Relaxed structures from a DFT study of a free-standing (110) film of 6 cation layers cut from tetragonal (P42/nmc) HfO2; indexed on a 3.6 × 3.6 × 5.2 Å cell, in-plane lattice relaxed, with areas as cut, bare

They can include metastable forms, forms that only their symmetry keeps from distorting, and reference structures, such as a clean host or a free molecule. Many lattices were held, and may come from another functional. Learned potentials proposed many of the starting structures, and made any amorphous part.

A film (12 Hf and 24 O atoms), relaxed in r2SCAN+rVV10 with its symmetry held with the lattice free:
36
Lattice="5.0004 0 0 0 5.0398 0 0 0 28.8" pbc="T T F"
O 3.754 1.242 6.99
O 1.247 3.798 6.99
Hf 0 2.52 7.914
Hf 2.5 0 7.993
O 1.25 1.321 8.932
O 3.751 3.719 8.932
O 3.71 1.185 9.541
O 1.29 3.855 9.541
Hf 0 0 10.542
Hf 2.5 2.52 10.575
O 1.301 1.103 11.664
O 3.7 3.937 11.664
O 3.744 1.448 11.998
O 1.257 3.591 11.998
Hf 2.5 0 13.069
Hf 0 2.52 13.181
O 3.75 1.013 14.4
O 1.25 1.445 14.4
O 3.75 3.595 14.4
O 1.25 4.027 14.4
Hf 2.5 2.52 15.619
Hf 0 0 15.731
O 3.757 1.448 16.802
O 1.243 3.591 16.802
O 1.2 1.103 17.136
O 3.801 3.937 17.136
Hf 0 2.52 18.225
Hf 2.5 0 18.258
O 3.79 1.185 19.259
O 1.21 3.855 19.259
O 1.25 1.321 19.868
O 3.75 3.719 19.868
Hf 0 0 20.807
Hf 2.5 2.52 20.886
O 3.747 1.242 21.81
O 1.253 3.798 21.81
